Relaxed structures: P42/mnm IrO2(100) on P-1 CaGe2O5(100)

5 cells of IrO2(100) on 2 of CaGe2O5(100), with [011] along [010]; the film is strained by +2.9% and +0.8% in the plane and −2.6% along its normal. The learned potential PET-MAD placed the film on the substrate, for up to three pairs of terminations. DFT then relaxed up to 6 Å on each side of the interface, with the rest of the substrate held and the rest of the film rigid, and the same atoms of each slab alone.

The interface (16 Ca, 32 Ge, 30 Ir and 140 O atoms), relaxed in r2SCAN+rVV10:
218
Lattice="5.5257 0 0 1.9966 13.2537 0 0 0 48" pbc="T T F"
O 2.438 0.923 7.16
O 6.199 7.55 7.16
Ca 1.863 2.8 8.229
Ca 5.625 9.427 8.229
O 2.4 5.212 8.325
Ge 1 6.35 8.322
O 6.162 11.839 8.325
Ge 4.761 12.977 8.322
O 5.276 5.152 8.655
O 3.511 11.779 8.655
O 3.744 3.255 9.361
O 1.979 9.882 9.361
O 2.982 0.825 9.748
Ge 3.724 5.146 9.652
O 1.218 7.451 9.748
Ge 1.96 11.773 9.652
O 5.556 0.379 9.97
O 3.791 7.006 9.97
Ge 4.48 1.817 10.122
Ge 2.716 8.444 10.122
O 0.679 2.688 10.319
O 4.44 9.315 10.319
O 2.352 4.961 11.095
O 6.113 11.588 11.095
O 4.921 5.053 11.339
O 3.157 11.68 11.339
Ge 0.857 4.089 11.389
Ge 4.618 10.716 11.389
Ca 1.682 0.788 11.56
Ca 5.443 7.415 11.56
O 3.935 2.134 11.828
O 2.17 8.761 11.828
O 1.179 3.321 12.981
O 4.94 9.948 12.981
Ca 3.396 4.497 13.171
Ca 7.157 11.124 13.171
Ge 4.316 1.302 13.311
Ge 2.551 7.929 13.311
O 0.227 0.306 13.361
O 3.989 6.933 13.361
O 2.909 0.292 13.572
O 1.145 6.919 13.572
O 4.452 2.617 14.465
O 5.182 5.02 14.508
O 2.688 9.244 14.465
O 3.418 11.647 14.508
Ge 1.472 0.184 14.848
Ge 0.59 3.497 14.848
Ge 5.233 6.811 14.848
Ge 4.351 10.124 14.848
O 1.523 1.974 15.189
O 2.253 4.377 15.232
O 5.285 8.601 15.189
O 6.014 11.004 15.232
O 0.035 0.075 16.125
O 3.797 6.702 16.125
O 2.717 0.061 16.336
O 6.478 6.688 16.336
Ge 2.39 5.692 16.386
Ge 6.151 12.319 16.386
Ca 3.31 2.497 16.525
Ca 1.545 9.124 16.525
O 5.527 3.673 16.716
O 3.763 10.3 16.716
O 2.764 4.886 17.914
O 6.525 11.513 17.914
Ca 4.982 6.062 18.104
Ca 3.217 12.689 18.104
Ge 5.901 2.867 18.244
Ge 4.137 9.494 18.244
O 1.813 1.871 18.293
O 5.574 8.498 18.293
O 4.495 1.857 18.505
O 2.73 8.484 18.505
O 6.038 4.182 19.398
O 1.242 6.585 19.441
O 4.273 10.809 19.398
O 5.003 13.212 19.441
Ge 3.058 1.748 19.781
Ge 2.176 5.062 19.781
Ge 1.293 8.375 19.781
Ge 5.937 11.689 19.781
O 3.109 3.539 20.122
O 6.87 10.166 20.122
O 3.839 5.942 20.165
O 2.074 12.569 20.165
O 1.621 1.64 21.058
O 5.382 8.267 21.058
Ge 0.214 0.63 21.319
O 4.303 1.626 21.269
Ge 3.975 7.257 21.319
O 2.538 8.253 21.269
Ca 4.895 4.062 21.458
Ca 3.131 10.689 21.458
O 1.573 5.171 21.636
O 5.293 11.838 21.664
O 2.624 13.087 22.826
O 4.412 6.53 22.866
O 1.599 10.16 23.044
Ca 2.794 1.139 23.111
Ge 1.89 4.439 23.227
Ca 6.501 7.793 23.159
Ge 5.629 11.083 23.233
O 3.365 3.49 23.263
O 4.21 10.091 23.522
O 5.928 3.63 23.612
O 2.08 5.93 24.202
O 5.883 12.457 24.297
Ge 0.071 0.06 24.555
O 4.476 1.495 24.595
Ge 3.783 6.717 24.58
O 2.765 8.231 24.639
Ge 2.586 10.047 24.623
Ge 4.327 3.309 25.016
O 1.525 1.019 25.056
O 2.89 11.757 25.131
O 5.256 7.576 25.22
O 4.37 5.179 25.303
O 6.521 9.921 25.43
O 2.665 3.243 25.793
Ca 0.907 5.463 26.178
Ca 4.79 12.422 26.434
O 5.497 3.119 26.467
Ge 1.453 2.102 26.602
Ge 5.633 8.836 26.554
O 4.929 10.379 27.222
O 1.209 0.42 27.415
O 1.305 7.822 27.402
O 4.284 8.115 27.875
O 4.106 0.218 27.993
O 2.388 10.851 28.009
O 2.108 2.739 28.218
O 5.887 5.425 28.272
Ir 3.926 9.919 28.834
Ir 2.194 12.644 28.818
Ir 3.841 1.946 28.935
Ir 2.008 4.608 29.045
Ir 5.782 7.249 28.958
O 5.471 1.15 29.724
O 3.663 3.792 29.733
O 5.565 9.099 29.689
O 3.802 11.775 29.654
O 1.899 6.437 29.771
O 2.708 1.131 30.235
O 0.794 3.733 30.227
O 2.807 9.12 30.25
O 6.553 11.755 30.187
O 4.608 6.469 30.312
Ir 6.712 9.937 31.043
Ir 4.924 12.566 31.038
Ir 1.082 1.958 31.081
Ir 4.784 4.632 31.1
Ir 3.002 7.299 31.102
O 1.311 0.143 31.908
O 5.003 2.8 31.926
O 3.193 5.478 31.943
O 1.382 8.134 31.911
O 5.103 10.767 31.886
O 4.059 0.153 32.407
O 2.246 2.814 32.41
O 5.961 5.471 32.424
O 4.158 8.136 32.428
O 2.34 10.769 32.409
Ir 3.849 1.972 33.257
Ir 2.038 4.629 33.264
Ir 5.76 7.288 33.259
Ir 3.952 9.94 33.253
Ir 2.139 12.579 33.252
O 5.464 1.145 34.092
O 3.653 3.796 34.092
O 1.842 6.447 34.092
O 5.557 9.097 34.092
O 3.746 11.748 34.092
O 2.699 1.146 34.598
O 0.888 3.797 34.598
O 4.603 6.448 34.598
O 2.792 9.099 34.598
O 6.507 11.749 34.598
Ir 1.088 1.982 35.434
Ir 4.803 4.633 35.434
Ir 2.992 7.284 35.434
Ir 6.707 9.935 35.434
Ir 4.896 12.585 35.434
O 1.301 0.173 36.301
O 5.015 2.824 36.301
O 3.204 5.475 36.301
O 1.393 8.125 36.301
O 5.108 10.776 36.301
O 4.068 0.177 36.753
O 2.257 2.828 36.753
O 5.971 5.478 36.753
O 4.16 8.129 36.753
O 2.349 10.78 36.753
Ir 3.85 1.983 37.627
Ir 2.039 4.634 37.627
Ir 5.753 7.285 37.627
Ir 3.942 9.936 37.627
Ir 2.131 12.586 37.627
O 5.415 1.118 38.532
O 3.604 3.769 38.532
O 1.793 6.419 38.532
O 5.508 9.07 38.532
O 3.697 11.721 38.532
O 2.696 1.159 38.95
O 0.885 3.809 38.95
O 4.6 6.46 38.95
O 2.789 9.111 38.95
O 6.503 11.761 38.95
Ir 1.05 1.969 39.793
Ir 4.765 4.62 39.793
Ir 2.954 7.271 39.793
Ir 6.668 9.921 39.793
Ir 4.857 12.572 39.793
O 1.518 0.335 40.781
O 5.233 2.986 40.781
O 3.422 5.636 40.781
O 1.611 8.287 40.781
O 5.325 10.938 40.781

The slab of P-1 CaGe2O5(100) alone (16 Ca, 32 Ge and 80 O atoms), relaxed in r2SCAN+rVV10:
128
Lattice="5.5257 0 0 1.9966 13.2537 0 0 0 33.6" pbc="T T F"
O 2.438 0.923 6.649
O 6.199 7.55 6.649
Ca 1.863 2.8 7.718
Ca 5.625 9.427 7.718
O 2.4 5.212 7.814
Ge 1 6.35 7.811
O 6.162 11.839 7.814
Ge 4.761 12.977 7.811
O 5.276 5.152 8.143
O 3.511 11.779 8.143
O 3.744 3.255 8.85
O 1.979 9.882 8.85
Ge 3.724 5.146 9.141
Ge 1.96 11.773 9.141
O 2.982 0.825 9.237
O 1.218 7.451 9.237
O 5.556 0.379 9.459
O 3.791 7.006 9.459
Ge 4.48 1.817 9.611
Ge 2.716 8.444 9.611
O 0.679 2.688 9.808
O 4.44 9.315 9.808
O 2.352 4.961 10.583
O 6.113 11.588 10.583
O 4.921 5.053 10.828
O 3.157 11.68 10.828
Ge 0.857 4.089 10.878
Ge 4.618 10.716 10.878
Ca 1.682 0.788 11.049
Ca 5.443 7.415 11.049
O 3.935 2.134 11.317
O 2.17 8.761 11.317
O 1.179 3.321 12.47
O 4.94 9.948 12.47
Ca 3.396 4.497 12.66
Ca 7.157 11.124 12.66
O 0.227 0.306 12.849
Ge 4.316 1.302 12.8
O 3.989 6.933 12.849
Ge 2.551 7.929 12.8
O 2.909 0.292 13.06
O 1.145 6.919 13.06
O 4.452 2.617 13.954
O 5.182 5.02 13.996
O 2.688 9.244 13.954
O 3.418 11.647 13.996
Ge 1.472 0.184 14.337
Ge 0.59 3.497 14.337
Ge 5.233 6.811 14.337
Ge 4.351 10.124 14.337
O 1.523 1.974 14.678
O 2.253 4.377 14.72
O 5.285 8.601 14.678
O 6.014 11.004 14.72
O 0.035 0.075 15.614
O 3.797 6.702 15.614
O 2.717 0.061 15.825
O 6.478 6.688 15.825
Ge 2.39 5.692 15.874
Ge 6.151 12.319 15.874
Ca 3.31 2.497 16.014
Ca 1.545 9.124 16.014
O 5.527 3.673 16.204
O 3.763 10.3 16.204
O 2.764 4.886 17.403
O 6.525 11.513 17.403
Ca 4.982 6.062 17.593
Ca 3.217 12.689 17.593
Ge 5.901 2.867 17.733
Ge 4.137 9.494 17.733
O 1.813 1.871 17.782
O 5.574 8.498 17.782
O 4.495 1.857 17.993
O 2.73 8.484 17.993
O 6.038 4.182 18.887
O 1.242 6.585 18.929
O 4.273 10.809 18.887
O 5.003 13.212 18.929
Ge 3.058 1.748 19.27
Ge 2.176 5.062 19.27
Ge 1.293 8.375 19.27
Ge 5.937 11.689 19.27
O 3.109 3.539 19.611
O 6.87 10.166 19.611
O 3.839 5.942 19.653
O 2.074 12.569 19.653
O 1.621 1.64 20.547
O 5.382 8.267 20.547
Ge 0.214 0.63 20.807
O 4.303 1.626 20.758
Ge 3.975 7.257 20.807
O 2.538 8.253 20.758
Ca 4.895 4.062 20.947
Ca 3.131 10.689 20.947
O 1.587 5.189 21.159
O 5.348 11.816 21.159
O 4.344 6.412 22.288
O 2.579 13.039 22.288
Ca 2.869 1.094 22.552
Ca 6.63 7.721 22.552
Ge 1.909 4.432 22.748
Ge 5.671 11.058 22.748
O 3.37 3.469 22.792
O 1.606 10.095 22.792
O 5.926 3.583 23.034
O 4.162 10.21 23.034
O 2.088 5.838 23.81
O 5.85 12.465 23.81
Ge 0.056 0.093 24.004
Ge 3.817 6.72 24.004
O 4.495 1.522 24.167
O 2.73 8.148 24.167
O 1.545 1.11 24.344
O 5.306 7.737 24.344
Ge 4.566 3.386 24.47
Ge 2.802 10.013 24.47
O 4.562 5.286 24.759
O 2.798 11.913 24.759
O 3.02 3.379 25.468
O 6.782 10.005 25.468
Ge 1.766 2.184 25.788
O 5.888 3.32 25.794
Ge 5.527 8.811 25.788
O 4.124 9.947 25.795
Ca 0.913 5.721 25.914
Ca 4.674 12.349 25.913
O 2.071 0.976 26.946
O 5.833 7.603 26.946

The strained slab of P42/mnm IrO2(100) alone (30 Ir and 60 O atoms), relaxed in r2SCAN+rVV10:
90
Lattice="5.5257 0 0 1.9966 13.2537 0 0 0 25.92" pbc="T T F"
O 4.124 0.238 6.61
O 2.313 2.889 6.611
O 6.028 5.54 6.611
O 4.217 8.191 6.611
O 2.406 10.842 6.611
Ir 3.778 1.954 7.523
Ir 1.968 4.605 7.523
Ir 5.682 7.256 7.523
Ir 3.871 9.906 7.523
Ir 2.06 12.558 7.523
O 5.443 1.15 8.327
O 3.632 3.8 8.327
O 1.821 6.451 8.327
O 5.535 9.102 8.327
O 3.724 11.753 8.327
O 2.66 1.124 8.842
O 0.849 3.775 8.842
O 4.564 6.426 8.842
O 2.752 9.076 8.842
O 6.467 11.727 8.842
Ir 1.051 1.961 9.686
Ir 4.766 4.611 9.686
Ir 2.954 7.262 9.687
Ir 6.669 9.913 9.686
Ir 4.858 12.563 9.687
O 1.258 0.149 10.534
O 4.973 2.799 10.534
O 3.162 5.45 10.534
O 1.351 8.101 10.534
O 5.066 10.751 10.534
O 4.029 0.153 11.027
O 2.219 2.804 11.027
O 5.933 5.455 11.027
O 4.122 8.106 11.027
O 2.311 10.756 11.027
Ir 3.82 1.964 11.876
Ir 2.009 4.615 11.876
Ir 5.724 7.266 11.876
Ir 3.913 9.916 11.876
Ir 2.102 12.567 11.876
O 5.43 1.13 12.71
O 3.619 3.781 12.71
O 1.808 6.431 12.71
O 5.523 9.082 12.71
O 3.712 11.733 12.71
O 2.666 1.131 13.216
O 0.855 3.782 13.216
O 4.569 6.433 13.216
O 2.759 9.083 13.216
O 6.473 11.734 13.216
Ir 1.055 1.967 14.053
Ir 4.77 4.618 14.053
Ir 2.959 7.269 14.053
Ir 6.673 9.919 14.053
Ir 4.862 12.57 14.053
O 1.267 0.158 14.919
O 4.982 2.808 14.919
O 3.171 5.459 14.919
O 1.36 8.11 14.919
O 5.075 10.761 14.919
O 4.034 0.162 15.372
O 2.223 2.812 15.372
O 5.938 5.463 15.372
O 4.127 8.114 15.372
O 2.316 10.765 15.372
Ir 3.816 1.968 16.245
Ir 2.005 4.619 16.245
Ir 5.72 7.27 16.245
Ir 3.909 9.92 16.245
Ir 2.098 12.571 16.245
O 5.381 1.102 17.15
O 3.571 3.753 17.15
O 1.76 6.404 17.15
O 5.474 9.055 17.15
O 3.663 11.705 17.15
O 2.662 1.143 17.568
O 0.852 3.794 17.568
O 4.566 6.445 17.568
O 2.755 9.095 17.568
O 6.47 11.746 17.568
Ir 1.016 1.954 18.412
Ir 4.731 4.605 18.412
Ir 2.92 7.255 18.412
Ir 6.635 9.906 18.412
Ir 4.824 12.557 18.412
O 1.484 0.32 19.4
O 5.199 2.97 19.4
O 3.388 5.621 19.4
O 1.577 8.272 19.4
O 5.292 10.923 19.4

The interface (16 Ca, 32 Ge, 30 Ir and 140 O atoms), relaxed in r2SCAN+rVV10:
218
Lattice="5.5257 0 0 1.9966 13.2537 0 0 0 48" pbc="T T F"
O 2.214 0.672 7.317
O 5.975 7.299 7.317
Ca 5.507 0.134 7.474
Ca 3.743 6.761 7.474
O 5.12 1.965 8.461
O 3.355 8.592 8.461
O 2.293 5.335 8.647
O 6.054 11.962 8.647
Ca 1.774 2.798 8.655
Ge 6.39 6.372 8.744
Ca 5.535 9.425 8.655
Ge 4.625 12.999 8.744
O 4.978 5.337 8.94
O 3.213 11.964 8.94
O 2.874 0.999 9.953
O 3.487 3.451 10.008
O 6.635 7.626 9.953
O 1.722 10.078 10.008
Ge 4.547 1.946 10.202
Ge 2.782 8.573 10.202
Ge 3.623 5.213 10.304
Ge 1.858 11.839 10.304
O 5.477 0.376 10.544
O 3.713 7.002 10.544
O 0.674 2.813 10.696
O 4.435 9.44 10.696
O 2.181 5.176 11.565
O 5.942 11.803 11.565
Ge 0.803 4.128 11.834
O 4.883 5.106 11.766
Ge 4.564 10.755 11.834
O 3.119 11.733 11.766
Ca 1.718 0.933 11.964
Ca 5.479 7.56 11.964
O 3.966 2.084 12.146
O 2.202 8.711 12.146
O 1.179 3.321 13.351
O 4.94 9.948 13.351
Ca 3.396 4.497 13.541
Ca 7.157 11.124 13.541
O 0.227 0.306 13.73
Ge 4.316 1.302 13.681
O 3.989 6.933 13.73
Ge 2.551 7.929 13.681
O 2.909 0.292 13.942
O 1.145 6.919 13.942
O 4.452 2.617 14.835
O 2.688 9.244 14.835
O 5.182 5.02 14.878
O 3.418 11.647 14.878
Ge 1.472 0.184 15.219
Ge 0.59 3.497 15.219
Ge 5.233 6.811 15.219
Ge 4.351 10.124 15.219
O 1.523 1.974 15.559
O 2.253 4.377 15.602
O 5.285 8.601 15.559
O 6.014 11.004 15.602
O 0.035 0.075 16.495
O 3.797 6.702 16.495
O 2.717 0.061 16.706
O 6.478 6.688 16.706
Ge 2.39 5.692 16.756
Ge 6.151 12.319 16.756
Ca 3.31 2.497 16.895
Ca 1.545 9.124 16.895
O 5.527 3.673 17.086
O 3.763 10.3 17.086
O 2.764 4.886 18.284
O 6.525 11.513 18.284
Ca 4.982 6.062 18.474
Ca 3.217 12.689 18.474
Ge 5.901 2.867 18.614
Ge 4.137 9.494 18.614
O 1.813 1.871 18.663
O 5.574 8.498 18.663
O 4.495 1.857 18.875
O 2.73 8.484 18.875
O 6.038 4.182 19.768
O 1.242 6.585 19.811
O 4.273 10.809 19.768
O 5.003 13.212 19.811
Ge 3.058 1.748 20.151
Ge 2.176 5.062 20.151
Ge 1.293 8.375 20.151
Ge 5.937 11.689 20.151
O 3.109 3.539 20.492
O 3.839 5.942 20.535
O 6.87 10.166 20.492
O 2.074 12.569 20.535
O 1.606 1.66 21.427
O 5.385 8.316 21.413
Ge 0.213 0.641 21.648
Ge 3.994 7.294 21.623
O 4.299 1.621 21.657
O 2.543 8.261 21.66
Ca 4.923 4.057 21.831
Ca 3.116 10.685 21.872
O 1.523 5.156 22.002
O 5.293 11.856 21.987
O 4.407 6.579 23.174
O 2.62 13.088 23.182
Ca 2.776 1.111 23.434
O 3.4 3.628 23.503
Ge 1.916 4.582 23.637
Ca 6.576 7.978 23.566
O 1.619 10.188 23.582
Ge 5.754 11.171 23.552
O 6.048 3.58 24.042
O 4.299 10.258 23.968
O 2.091 6.115 24.511
O 5.832 12.557 24.604
O 4.501 1.619 24.778
Ge 5.481 0.04 24.895
Ge 3.764 6.703 24.882
Ge 4.421 3.478 25.147
O 5.146 7.765 25.327
O 2.719 8.475 25.291
O 1.491 0.916 25.431
Ge 3.26 10.174 25.456
O 4.521 5.254 25.578
O 2.625 11.782 25.753
O 2.7 3.57 25.87
Ge 1.54 2.404 26.322
O 5.37 2.828 26.745
O 4.666 10.018 26.893
Ge 5.141 8.297 26.987
O 6.598 7.516 27.484
O 1.922 10.083 27.825
O 5.549 12.752 27.817
O 3.819 7.503 27.89
O 2.011 2.246 28.029
O 5.695 4.957 28.13
Ir 5.828 10.978 28.609
Ir 2.109 0.341 28.781
Ir 5.807 3.128 28.767
Ir 4.064 5.698 28.837
Ir 2.163 8.384 28.763
O 0.411 1.185 29.477
O 4.106 3.858 29.52
O 6.043 9.174 29.524
O 4.189 11.755 29.476
O 2.397 6.536 29.595
O 6.963 11.79 30.018
O 3.185 1.218 30.09
O 3.322 9.199 30.087
O 1.338 3.846 30.219
O 5.125 6.558 30.153
Ir 4.813 0.379 30.87
Ir 3.006 3.045 30.922
Ir 1.225 5.71 30.944
Ir 4.92 8.382 30.931
Ir 3.089 10.992 30.888
O 4.634 2.205 31.725
O 2.897 12.819 31.715
O 2.831 4.865 31.765
O 6.541 7.541 31.754
O 4.709 10.193 31.753
O 5.661 12.819 32.25
O 1.855 2.207 32.265
O 5.575 4.875 32.278
O 3.765 7.534 32.275
O 1.947 10.178 32.26
Ir 2.052 0.398 33.09
Ir 5.771 3.049 33.095
Ir 3.968 5.709 33.105
Ir 2.153 8.362 33.104
Ir 5.864 11.013 33.097
O 0.447 1.239 33.932
O 4.161 3.889 33.932
O 2.35 6.54 33.932
O 6.065 9.191 33.932
O 4.254 11.842 33.932
O 3.211 1.238 34.438
O 1.4 3.888 34.438
O 5.115 6.539 34.438
O 3.304 9.19 34.438
O 7.019 11.841 34.438
Ir 4.822 0.402 35.275
Ir 3.011 3.052 35.275
Ir 1.2 5.703 35.275
Ir 4.915 8.354 35.275
Ir 3.104 11.005 35.275
O 4.61 2.211 36.141
O 2.799 4.862 36.141
O 6.513 7.513 36.141
O 4.702 10.163 36.141
O 2.892 12.814 36.141
O 1.843 2.207 36.593
O 5.558 4.858 36.593
O 3.747 7.508 36.593
O 1.936 10.159 36.593
O 5.65 12.81 36.593
Ir 2.061 0.401 37.467
Ir 5.776 3.051 37.467
Ir 3.965 5.702 37.467
Ir 2.154 8.353 37.467
Ir 5.868 11.004 37.467
O 0.495 1.266 38.372
O 4.21 3.917 38.372
O 2.399 6.568 38.372
O 6.114 9.219 38.372
O 4.303 11.869 38.372
O 3.214 1.226 38.79
O 1.403 3.876 38.79
O 5.118 6.527 38.79
O 3.307 9.178 38.79
O 7.022 11.829 38.79
Ir 4.86 0.415 39.633
Ir 3.049 3.065 39.633
Ir 1.238 5.716 39.633
Ir 4.953 8.367 39.633
Ir 3.142 11.018 39.633
O 4.393 2.049 40.621
O 2.582 4.7 40.621
O 6.296 7.351 40.621
O 4.485 10.001 40.621
O 2.674 12.652 40.621

The slab of P-1 CaGe2O5(100) alone (16 Ca, 32 Ge and 80 O atoms), relaxed in r2SCAN+rVV10:
128
Lattice="5.5257 0 0 1.9966 13.2537 0 0 0 33.6" pbc="T T F"
O 2.214 0.672 7.059
O 5.975 7.299 7.059
Ca 5.507 0.134 7.215
Ca 3.743 6.761 7.215
O 5.12 1.965 8.203
O 3.355 8.592 8.203
Ca 1.774 2.798 8.397
O 2.293 5.335 8.389
Ca 5.535 9.425 8.397
O 6.054 11.962 8.389
Ge 6.39 6.372 8.486
Ge 4.625 12.999 8.486
O 4.978 5.337 8.682
O 3.213 11.964 8.682
O 2.874 0.999 9.695
O 3.487 3.451 9.749
O 6.635 7.626 9.695
O 1.722 10.078 9.749
Ge 4.547 1.946 9.944
Ge 2.782 8.573 9.944
Ge 3.623 5.213 10.046
Ge 1.858 11.839 10.046
O 5.477 0.376 10.286
O 3.713 7.002 10.286
O 0.674 2.813 10.438
O 4.435 9.44 10.438
O 2.181 5.176 11.306
O 5.942 11.803 11.306
O 4.883 5.106 11.508
O 3.119 11.733 11.508
Ge 0.803 4.128 11.576
Ge 4.564 10.755 11.576
Ca 1.718 0.933 11.706
Ca 5.479 7.56 11.706
O 3.966 2.084 11.887
O 2.202 8.711 11.887
O 1.179 3.321 13.093
O 4.94 9.948 13.093
Ca 3.396 4.497 13.283
Ca 7.157 11.124 13.283
Ge 4.316 1.302 13.423
Ge 2.551 7.929 13.423
O 0.227 0.306 13.472
O 3.989 6.933 13.472
O 2.909 0.292 13.683
O 1.145 6.919 13.683
O 4.452 2.617 14.577
O 5.182 5.02 14.619
O 2.688 9.244 14.577
O 3.418 11.647 14.619
Ge 1.472 0.184 14.96
Ge 0.59 3.497 14.96
Ge 5.233 6.811 14.96
Ge 4.351 10.124 14.96
O 1.523 1.974 15.301
O 2.253 4.377 15.344
O 5.285 8.601 15.301
O 6.014 11.004 15.344
O 0.035 0.075 16.237
O 3.797 6.702 16.237
O 2.717 0.061 16.448
O 6.478 6.688 16.448
Ge 2.39 5.692 16.498
Ge 6.151 12.319 16.498
Ca 3.31 2.497 16.637
Ca 1.545 9.124 16.637
O 5.527 3.673 16.827
O 3.763 10.3 16.827
O 2.764 4.886 18.026
O 6.525 11.513 18.026
Ca 4.982 6.062 18.216
Ca 3.217 12.689 18.216
O 1.813 1.871 18.405
Ge 5.901 2.867 18.356
O 5.574 8.498 18.405
Ge 4.137 9.494 18.356
O 4.495 1.857 18.616
O 2.73 8.484 18.616
O 6.038 4.182 19.51
O 4.273 10.809 19.51
O 1.242 6.585 19.552
O 5.003 13.212 19.552
Ge 3.058 1.748 19.893
Ge 2.176 5.062 19.893
Ge 1.293 8.375 19.893
Ge 5.937 11.689 19.893
O 3.109 3.539 20.234
O 6.87 10.166 20.234
O 3.839 5.942 20.276
O 2.074 12.569 20.276
O 1.597 1.693 21.138
O 5.358 8.32 21.138
Ge 0.215 0.661 21.38
O 4.285 1.633 21.402
Ge 3.976 7.288 21.38
O 2.521 8.26 21.402
Ca 4.921 4.011 21.612
Ca 3.157 10.638 21.612
O 1.511 5.134 21.71
O 5.272 11.761 21.709
O 4.365 6.583 22.935
O 2.601 13.21 22.935
Ca 2.739 1.257 23.254
Ge 2.03 4.636 23.302
Ca 6.5 7.884 23.255
Ge 5.792 11.263 23.302
O 3.489 3.669 23.437
O 1.725 10.296 23.437
O 0.838 3.473 23.88
O 4.6 10.1 23.88
O 2.017 6.086 24.228
O 5.778 12.713 24.228
Ge 5.442 0.208 24.67
O 4.445 1.751 24.698
Ge 3.677 6.835 24.67
O 2.681 8.377 24.698
O 1.425 1.122 25.201
O 5.186 7.749 25.201
Ge 4.133 3.596 25.306
Ge 2.369 10.223 25.306
O 4.355 5.37 25.363
O 2.59 11.997 25.363
Ge 1.184 2.791 25.605
Ge 4.945 9.418 25.605
O 2.64 3.447 26.203
O 6.401 10.074 26.203
O 5.392 3.329 26.548
O 3.628 9.955 26.548
